Relaxed structures: amorphous Si71Mg24Y5 oxynitride with 53% N

A learned potential made each cell by melting and quenching, and DFT then relaxed it at 0 K.

A cell of the glass, with its volume free (Mg10N30O26Si29Y2), relaxed in r2SCAN+rVV10:
97
Lattice="10.3385 0 0 0 10.3385 0 0 0 10.3385" pbc="T T T"
Si 5.895 4.755 0.275
N 4.498 5.722 0.522
Mg 5.332 7.649 0.57
N 0.07 0.295 0.754
Si 1.457 1.236 0.915
N 10.229 8.095 0.89
Si 1.307 7.092 1.049
O 4.113 2.481 1.055
Si 4.909 0.905 1.233
O 6.521 1.078 1.272
N 8.605 2.638 1.282
O 4.697 9.402 1.263
O 2.572 0.221 1.638
Mg 10.198 4.032 1.592
O 1.36 2.66 1.704
Y 2.982 4.226 1.814
O 6.311 4.22 1.765
O 1.106 5.627 1.874
Si 9.948 9.491 2.03
N 2.516 7.696 2.113
Si 3.282 9.138 2.11
Si 7.889 1.32 2.182
Si 7.8 3.768 2.313
N 8.546 10.2 2.612
N 8.743 5.054 2.861
O 4.701 1.137 2.957
O 0.328 8.935 3.357
N 7.506 2.498 3.549
O 3.905 3.751 3.614
O 4.011 9.195 3.652
Mg 5.525 2.689 3.973
Y 1.117 6.891 3.984
Si 3.982 0.401 4.209
Si 8.418 5.788 4.363
Mg 8.906 9.335 4.384
O 2.375 0.628 4.475
O 9.406 7.055 4.826
N 6.857 6.507 4.874
Si 8.392 2.795 5.04
Mg 3.878 7.706 4.956
Si 3.805 4.319 5.13
O 3.235 5.86 5.055
N 7.028 9.431 5.139
O 0.826 4.988 5.193
O 2.101 8.476 5.322
N 10.068 2.42 5.407
N 8.123 4.431 5.469
N 4.786 1.044 5.586
Si 1.562 9.988 5.591
N 5.367 3.97 5.705
N 2.657 3.245 5.947
Si 0.884 3.556 5.926
Si 6.582 5.113 5.855
Si 6.709 7.951 5.868
N 10.209 9.959 5.907
Si 6.542 0.359 6.139
N 7.825 1.566 6.124
N 5.116 7.919 6.407
Si 9.54 1.114 6.513
Si 3.449 1.825 6.547
Mg 2.13 5.625 6.845
Mg 9.786 7.883 6.761
N 2.353 0.524 7.013
N 7.809 7.824 7.31
O 1.171 7.192 7.363
O 6.585 5.368 7.497
N 0.687 3.977 7.641
N 6.328 0.016 7.776
Mg 6.378 3.231 7.792
O 4.248 2.215 7.937
Si 4.695 7.425 7.915
N 3.821 5.99 8.008
N 10.069 1.305 8.096
Mg 4.391 10.282 8.241
Si 1.216 0.579 8.352
O 9.019 5.866 8.417
O 8.239 3.289 8.531
Si 9.481 4.31 8.523
Si 7.392 6.432 8.497
O 3.484 8.535 8.462
Si 7.206 9.072 8.456
Si 1.92 7.905 8.61
N 0.992 9.298 8.91
N 6.064 7.745 9.033
Si 1.383 3.335 9.134
N 8.412 9.591 9.496
N 1.903 1.681 9.569
O 5.533 3.488 9.587
N 2.867 3.973 9.65
Si 3.351 5.64 9.561
Mg 8.697 1.574 9.681
Si 4.056 2.544 9.66
O 4.549 0.887 9.913
O 0.059 3.984 9.932
N 2.005 6.732 9.872
O 7.123 5.621 10.004
Si 9.975 9.291 9.983

A cell of the glass, with its volume free (Mg10N30O28Si30Y2), relaxed in r2SCAN+rVV10:
100
Lattice="10.627 0 0 0 10.627 0 0 0 10.627" pbc="T T T"
O 8.751 8.533 0.061
O 4.682 6.261 0.169
N 8.868 0.564 0.323
Mg 5.384 1.712 0.323
Mg 9.85 6.477 0.568
Y 3.884 8.563 0.757
O 7.85 6.176 0.936
O 6.092 8.535 0.865
N 9.927 2.966 1.107
O 2.15 7.334 1.07
Si 1.132 0.181 1.25
Si 4.401 4.893 1.213
Si 8.859 9.732 1.231
Si 8.592 1.874 1.431
N 6.99 2.091 1.556
O 10.476 9.751 1.646
O 2.398 9.897 1.772
N 5.868 4.581 2.159
N 1.368 1.491 2.275
Si 7.244 5.66 2.339
N 0.239 6.237 2.34
Si 1.984 6.289 2.29
O 4.593 2.081 2.444
N 3.183 5.134 2.362
Mg 0.969 8.45 2.425
Si 6.407 8.627 2.464
Si 0.106 2.519 2.563
Si 6.01 2.869 2.637
N 7.934 9.424 2.6
Mg 3.209 0.817 2.948
O 9.302 1.653 3.013
N 4.848 9.107 3.038
O 8.511 4.935 3.116
N 6.806 7.085 3.313
Si 10.077 5.252 3.489
N 0.364 3.782 3.661
N 2.315 7.462 3.714
Si 3.786 8.367 4.095
O 6.58 2.83 4.21
O 0.182 8.96 4.207
Mg 3.346 5.336 4.48
Y 8.719 8.462 4.574
O 9.999 6.11 4.947
Si 6.16 6.829 4.919
O 4.504 7.045 4.868
Mg 8.839 1.545 4.975
Si 1.472 8.424 5.027
N 2.837 9.542 5.053
Si 0.953 3.455 5.273
O 4.294 3.702 5.352
Si 5.969 3.796 5.389
O 2.168 2.348 5.513
N 6.495 5.328 5.515
N 1.754 4.92 5.717
O 8.663 10.287 5.742
N 10.235 2.746 5.986
N 6.821 7.93 6.035
O 4.221 1.102 6.172
Si 0.56 6.077 6.186
Si 3.549 2.576 6.367
N 1.12 7.659 6.467
Si 3.442 10.32 6.474
O 6.118 3.007 6.775
O 4.522 9.266 6.996
N 8.238 1.599 7.327
Si 8.307 10.532 7.32
Mg 7.006 6.081 7.384
Si 5.977 8.657 7.352
Si 9.533 2.775 7.47
O 2.324 0.058 7.637
N 0.165 5.366 7.659
O 6.901 9.912 7.828
N 8.376 4.089 7.911
Mg 2.096 4.776 7.899
Si 7.187 2.763 7.977
N 3.48 3.164 8.067
O 5.483 5.088 8.52
Si 9.381 5.406 8.505
Mg 1.79 7.753 8.47
N 9.485 9.94 8.463
O 3.114 6.292 8.596
N 8.551 6.914 8.629
N 5.708 7.596 8.66
N 10.131 2.231 9.011
Si 4.993 3.597 8.989
Si 4.634 6.409 9.098
Si 9.479 8.305 9.144
N 6.211 2.51 9.268
Si 2.446 10.605 9.306
O 2.928 9.071 9.497
Si 9.986 0.582 9.591
O 0.251 7.715 9.652
Si 2.95 2.697 9.845
O 9.919 4.876 10.01
N 3.44 1.111 10.091
O 1.548 3.509 10.072
N 0.94 0.222 10.157
Si 10.538 3.363 10.23
Mg 7.067 7.41 10.247
N 4.167 3.712 10.539

A cell of the glass, with its volume free (Mg10N30O26Si29Y2), relaxed in r2SCAN+rVV10:
97
Lattice="10.3481 0 0 0 10.3481 0 0 0 10.3481" pbc="T T T"
N 1.073 5.991 0.298
O 2.869 3.895 0.426
Si 7.881 0.762 0.492
N 8.998 2.174 0.648
O 5.427 3.355 0.56
Mg 2.379 7.804 0.637
Si 10.117 8.761 0.718
O 1.172 1.344 0.871
N 8.667 9.643 0.895
O 2.911 9.824 0.984
N 9.3 7.285 1.111
Si 7.798 8.111 1.219
Si 8.355 3.651 1.254
N 6.63 0.766 1.584
Mg 4.562 5.614 1.608
Si 10.309 6.029 1.612
Si 5.826 2.214 1.733
Si 1.721 0.174 1.906
O 3.624 7.416 2.071
N 0.782 9.079 2.141
N 9.344 4.691 2.18
Mg 2.623 3.013 2.315
O 7.158 3.162 2.251
N 6.927 7.985 2.615
N 4.519 2.194 2.749
O 6.074 5.367 2.953
N 0.931 6.47 3.02
O 3.333 4.933 3.125
N 2.19 0.997 3.281
O 4.505 9.698 3.314
Si 3.833 8.178 3.489
Si 3.862 0.896 3.597
Si 0.826 8.087 3.638
Y 7.127 10.041 3.562
N 1.015 3.711 3.667
Si 6.517 6.761 3.694
Si 9.733 4.254 3.833
Si 1.778 5.209 3.872
Mg 6.545 3.617 4.051
N 4.822 7.05 4.377
N 2.345 8.447 4.434
O 6.815 1.622 4.642
Si 4.171 5.424 4.557
Mg 0.924 1.873 4.769
N 8.635 3.404 4.78
N 9.469 0.68 4.886
N 9.922 8.23 4.863
O 9.875 5.501 4.981
N 7.411 6.708 5.13
O 4.061 1.056 5.209
O 5.081 4.243 5.16
Si 8.282 1.83 5.317
N 2.597 5.503 5.337
O 6.124 9.489 5.505
Si 9.034 6.851 5.592
Si 9.848 9.666 5.881
Si 4.977 0.077 6.14
Si 2.368 8.819 6.138
Mg 5.682 7.554 6.18
O 0.723 3.015 6.536
O 3.89 9.234 6.579
N 1.088 9.808 6.698
Y 9.176 4.247 6.893
Mg 4.689 3.929 7.014
Si 2.767 5.997 6.962
N 8.123 1.999 7.068
O 4.35 5.914 7.131
O 2.098 7.487 7.126
N 8.789 9.543 7.197
O 5.477 1.072 7.305
N 9.232 6.523 7.289
O 3.162 2.864 7.81
Si 1.64 3.388 7.799
Si 8.739 0.634 8.042
O 6.113 7.702 7.983
Si 6.649 1.899 8.084
N 1.863 5.12 8.146
Mg 8.011 7.959 8.156
N 6.042 3.455 8.421
Mg 0.506 6.866 8.53
Si 1.035 9.944 8.481
N 10.253 0.845 8.838
O 2.588 10.334 8.798
N 7.458 0.839 9.176
N 0.723 3.327 9.32
Si 5.562 7.401 9.456
Mg 4.025 2.663 9.587
N 0.695 8.658 9.614
Si 6.173 4.422 9.829
O 4.261 8.435 9.77
Si 1.702 4.651 9.913
Si 3.739 10.027 9.915
O 4.665 0.932 9.979
N 5.267 5.838 10.019
Si 0.1 1.951 10.121
O 6.978 7.928 10.17
O 7.743 4.514 10.336

A cell of the glass, with its volume free (Mg10N30O26Si29Y2), relaxed in r2SCAN+rVV10:
97
Lattice="10.4775 0 0 0 10.4775 0 0 0 10.4775" pbc="T T T"
O 2.167 2.754 0.12
Si 5.426 2.577 0.306
O 6.888 7.896 0.334
Mg 5.892 9.976 0.285
O 7.069 2.93 0.405
O 9.874 2.896 0.412
O 9.468 8.65 0.487
O 1.087 0.438 0.745
N 4.503 6.737 0.687
N 4.514 3.845 0.934
Si 3.364 8.004 0.982
Mg 0.754 8.855 1.127
O 5.294 1.233 1.185
Si 7.716 4.251 1.199
O 4.184 9.402 1.184
Si 2.868 3.645 1.313
Si 8.158 8.322 1.285
N 2.161 5.214 1.391
Mg 0.621 2.142 1.716
Si 4.867 5.38 1.729
N 6.562 5.393 1.697
O 7.537 9.828 1.924
N 2.524 7.786 2.469
N 2.584 2.6 2.629
N 8.523 4.297 2.712
N 8.368 7.308 2.661
Y 4.058 0.736 2.994
Si 7.544 5.812 3.024
Si 2.562 6.092 3.11
N 4.14 5.489 3.245
Si 7.642 0.061 3.402
N 0.241 8.793 3.51
N 0.171 2.555 3.687
N 8.15 1.612 3.766
Si 9.035 3.118 3.864
Si 1.706 3.291 3.917
O 1.482 4.939 3.87
Si 1.913 8.553 3.877
Si 9.29 8.001 3.951
O 6.191 10.318 4.253
N 6.864 5.782 4.527
N 2.499 10.109 4.498
O 4.951 2.039 4.636
N 8.424 9.406 4.584
Y 0 0.416 4.71
N 2.24 7.154 4.794
O 9.378 6.69 5.034
Mg 4.969 5.449 5.069
O 2.519 2.94 5.284
Mg 6.844 2.18 5.37
N 8.666 3.88 5.487
Mg 0.69 5.902 5.465
Si 8.098 5.562 5.611
Si 7.02 9.635 5.578
Si 3.966 2.489 5.866
N 6.188 8.417 6.314
Si 2.637 10.168 6.265
N 10.062 1.795 6.384
Si 2.764 7.234 6.429
O 4.857 3.646 6.595
O 3.96 6.149 6.592
O 7.339 0.368 6.726
N 3.596 1.116 6.876
Si 9.769 3.38 6.857
N 0.616 4.413 6.851
N 3.446 8.769 6.858
N 1.011 10.034 6.858
N 7.691 5.987 7.16
N 1.331 6.92 7.296
Si 7.17 7.535 7.507
Si 4.981 8.713 7.533
Si 0.252 0.882 7.575
N 8.447 8.577 7.898
Si 1.242 5.395 8.038
Mg 0.094 8.369 7.964
Mg 4.461 4.992 8.096
Si 8.039 10.166 8.224
N 9.035 3.416 8.447
O 5.176 10.1 8.425
Si 4.25 0.961 8.457
O 9.499 0.383 8.567
N 5.712 7.586 8.557
O 1.093 1.688 8.69
Mg 7.553 4.743 8.654
O 2.723 5.283 8.974
O 5.06 2.224 9.177
O 5.939 5.281 9.47
O 7.313 0.281 9.554
O 3.165 0.492 9.562
N 0.429 5.392 9.568
Mg 8.588 1.784 9.809
Si 9.812 4.152 9.816
Si 1.847 1.26 10.042
Si 5.791 6.816 10.074
Si 1.879 6.011 10.361
N 2.037 7.715 10.375
O 8.516 5.009 10.465

A cell of the glass, with its volume free (Mg10N30O28Si30Y2), relaxed in r2SCAN+rVV10:
100
Lattice="10.6384 0 0 0 10.6384 0 0 0 10.6384" pbc="T T T"
O 4.233 7.846 0.062
O 9.991 8.826 0.074
Si 0.643 9.984 0.077
N 8.511 0.47 0.194
N 1.362 3.844 0.309
Si 1.654 2.155 0.417
Si 10.369 4.378 0.544
Mg 4.792 6.028 0.453
Mg 5.598 9.149 0.576
Si 10.325 7.193 0.846
O 7.357 2.782 0.859
N 7.43 8.654 1.14
O 5.16 4.209 1.399
Mg 7.43 4.723 1.436
Si 7.756 1.353 1.509
O 1.142 7.438 1.525
O 1.179 9.957 1.623
O 1.688 1.75 1.961
N 9.561 4.328 2.034
O 9.397 7.205 2.162
N 4.059 6.33 2.349
N 6.512 0.705 2.375
O 4.893 9.113 2.416
Si 7.939 7.845 2.466
N 9.065 1.563 2.692
Si 4.315 4.707 2.716
Si 1.384 8.594 2.651
O 7.063 6.44 2.765
Mg 0.235 0.548 2.959
Si 9.562 3.107 3.109
Si 5.214 10.617 3.104
Si 2.792 2.068 3.215
Si 4.131 7.755 3.211
N 3.782 0.761 3.417
N 3.2 3.646 3.372
O 0.107 9.193 3.548
N 2.665 8.478 3.633
O 8.199 8.803 3.794
O 5.374 4.789 4.07
O 1.454 1.653 4.253
Si 6.264 6.175 4.263
N 5.293 7.541 4.53
Y 7.717 0.85 4.566
O 5.95 10.188 4.556
N 9.851 3.239 4.727
Si 9.568 8.963 4.709
Mg 2.842 10.186 4.775
Mg 3.801 4.137 5.342
O 7.397 5.768 5.272
Si 0.643 2.622 5.372
N 9.588 10.496 5.491
O 9.849 7.661 5.571
Si 5.659 8.879 5.591
O 1.585 3.932 5.708
Y 9.38 5.479 5.814
N 4.179 9.448 6.162
N 1.479 9.433 6.399
N 6.974 1.803 6.558
N 4.013 2.504 6.644
N 6.98 8.747 6.593
N 0.911 1.569 6.705
Si 0.237 10.581 6.707
N 3.318 5.587 6.766
Si 2.921 8.889 6.967
Si 1.765 4.954 7.073
O 9.127 3.846 7.321
Mg 0.169 7.939 7.291
Si 2.46 2.148 7.371
Si 5.534 2.396 7.36
N 0.48 5.949 7.352
Si 7.95 2.806 7.58
Mg 8.091 10.288 7.589
Si 7.071 7.776 7.984
O 10.115 9.88 7.994
Si 3.983 6.347 8.076
N 8.108 6.35 8.079
N 1.967 3.594 8.207
N 6.533 3.715 8.193
O 2.807 0.792 8.276
N 5.628 6.638 8.252
N 3.166 7.894 8.305
O 8.709 1.574 8.467
Mg 9.746 5.285 8.654
Si 6.785 5.42 8.656
O 5.341 1.599 8.901
N 7.449 9.043 9.127
Si 3.904 1.052 9.427
O 3.606 5.267 9.565
Si 2.589 3.947 9.722
Si 3.307 8.726 9.777
Si 9.484 1.614 9.926
O 1.767 9.195 9.909
O 4.145 10.203 10.079
O 9.608 3.247 10.156
N 0.467 1.031 10.336
O 6.643 5.259 10.311
N 3.25 2.341 10.354
Mg 5.856 3.265 10.383
N 10.17 5.902 10.499
Si 8.241 9.394 10.536

A cell of the glass, with its volume free (Mg10N30O26Si29Y2), relaxed in r2SCAN+rVV10:
97
Lattice="10.5243 0 0 0 10.5243 0 0 0 10.5243" pbc="T T T"
Si 6.28 2.956 0.091
Mg 0.457 0.57 0.302
O 3.733 6.039 0.342
O 1.314 9.325 0.256
Si 3.584 2.243 0.473
O 9.241 8.118 0.457
O 6.455 1.442 0.746
Si 2.26 5.351 0.818
Si 7.733 0.456 0.988
N 2.584 3.643 1.012
N 6.806 6.903 1.236
Mg 5.356 8.324 1.256
O 3.72 9.343 1.288
N 6.166 3.995 1.384
N 7.16 9.489 1.503
Si 8.027 7.997 1.554
Y 0.544 7.876 1.658
N 0.915 1.41 2.091
Si 6.339 5.576 2.109
N 1.288 5.776 2.124
N 3.671 1.93 2.303
O 8.32 1.165 2.375
Si 1.956 2.643 2.355
Mg 4.445 3.904 2.529
Mg 2.834 10.428 2.621
Mg 7.226 2.821 2.818
N 4.824 5.822 2.895
O 7.635 5.162 3.129
N 8.959 7.993 3.061
O 1.414 9.279 3.292
Mg 9.97 1.6 3.373
Si 1.173 5.255 3.704
N 4.842 10.441 3.73
N 1.685 3.568 3.845
Y 7.714 10.042 3.837
Si 4.488 1.546 3.891
O 8.907 3.071 3.937
N 5.548 2.864 4.133
Si 8.572 4.567 4.328
Si 4.009 6.273 4.276
N 10.057 5.541 4.386
Si 9.399 7.166 4.437
O 2.344 6.06 4.517
O 4.004 7.894 4.52
O 9.946 0.05 4.691
Si 0.751 9.544 4.742
Si 4.96 9.178 4.813
N 6.508 8.621 5.032
N 3.154 1.595 5.06
O 0.149 8.035 5.118
Si 2.089 2.904 5.374
O 7.216 0.808 5.521
Si 5.738 3.888 5.506
N 4.654 5.273 5.51
N 7.382 4.525 5.643
N 8.524 7.029 5.962
N 1.583 10.104 6.082
Si 3.074 0.294 6.283
O 4.305 9.668 6.298
O 0.71 2.591 6.36
Si 7.303 8.22 6.424
O 2.471 4.045 6.542
Mg 10.46 0.724 6.722
Si 7.506 5.821 6.717
Mg 0.08 6.944 6.724
Si 3.926 4.844 6.994
Si 7.32 0.451 7.061
N 5.064 3.479 7.11
O 6.373 6.993 7.16
N 7.734 9.389 7.538
O 8.682 1.29 7.589
Mg 4.5 7.945 7.552
N 3.394 1.192 7.707
Si 0.893 3.704 7.692
N 0.386 5.267 7.739
O 6.115 1.083 7.977
N 3.635 6.107 8.017
Si 4.851 2.105 8.118
O 7.964 5.291 8.15
O 10.201 7.615 8.507
O 0.68 0.708 8.622
O 9.863 3.144 8.68
Si 2.122 1.404 8.798
O 1.855 3.033 8.836
Si 8.796 1.84 9.132
Si 8.737 4.357 9.182
Si 0.145 6.192 9.158
Mg 9.016 9.013 9.22
N 3.535 8.46 9.302
Si 3.137 6.786 9.475
N 7.714 3.095 9.674
N 4.768 2.671 9.793
O 9.578 5.362 10.122
N 1.535 6.356 10.093
N 8.914 0.55 10.232
N 2.754 0.875 10.307
Si 2.904 9.565 10.426
